Crystal record: RaSnO3 (Pm-3m)

This crystal was modelled from RaHfO3 (Pm-3m; itself a constructed crystal) by replacing Hf by Sn.

How was it computed?
Our DFT code relaxed the cell in r2SCAN, with our DFT code's soft PAW datasets, plane waves to 540 eV, Gaussian smearing of 0.02 eV. That geometry also served for the hybrid HSE06 (our DFT code). A copy was also relaxed with PBEsol (our DFT code) and the machine-learned potential PET-MAD-S 1.6.

Computing times, on virtual CPUs of a shared AMD EPYC server
Method | k-points | One run
r2SCAN (our DFT code) | 6×6×6 | 23 s on 1 CPU
PBEsol (our DFT code) | 6×6×6 | 15 s on 1 CPU
OFR2 (VASP) | 6×6×6 | not given
r2SCAN+D3(BJ)-ATM (our DFT code) | 6×6×6 | 10 s on 1 CPU
DD-r2SCANH (VASP) | 3×3×3 | not given
HSE06 (our DFT code) | 4×4×4 | 42 s on 1 CPU
PET-MAD-S 1.6 | n/a | under 1 s on 1 CPU
One run is the wall time to compute the 5-atom cell from scratch, at fixed geometry with those k-points, plus any analysis of its bands, orbitals and charges, which differs between methods. One run of DD-r2SCANH (VASP) leaves out the run for its permittivity. Semilocal runs correct the energies, forces and stresses of HSE06 (our DFT code) for a coarse k-mesh, and a single run's time leaves them out.

Spin-orbit coupling is left out of the properties listed below, though the crystal holds Ra. The HSE06 k-mesh is coarse, which can put its gap about 0.05 eV off.

Where are the atoms?
The crystal is cubic (Pm-3m). Its primitive cell in extended XYZ format, in Å:
5
Lattice="4.1805 0 0 0 4.1805 0 0 0 4.1805" pbc="T T T"
O 0 2.09 2.09
O 2.09 0 2.09
O 2.09 2.09 0
Sn 2.09 2.09 2.09
Ra 0 0 0

Sn has 6 O at 2.09 Å.

What is known of its stability?
At 0 K, r2SCAN finds no imaginary vibration at the zone centre.

What does the calculation predict?
Band gap (eV): r2SCAN gives 1.11, HSE06 gives 2.04, PBEsol gives 0.45
Formation energy (eV/atom): r2SCAN gives −2.366, PBEsol gives −2.214
Volume per atom (Å³): r2SCAN gives 14.61, PBEsol gives 14.49, PET-MAD-S 1.6 gives 14.95
Mean static permittivity: r2SCAN gives 17.0
Bulk modulus (GPa): PBEsol gives 146, PET-MAD-S 1.6 gives 138
Harmonic-mean electron mass (m_e): r2SCAN gives 0.155, HSE06 gives 0.174, PBEsol gives 0.107
Mean electronic permittivity: r2SCAN gives 4.67

In r2SCAN the gap is indirect; the valence edge is mainly O p; the conduction edge is mainly Sn s and O s. The hybrid DD-r2SCANH in the program VASP disagrees on the band gap, giving 2.92 eV.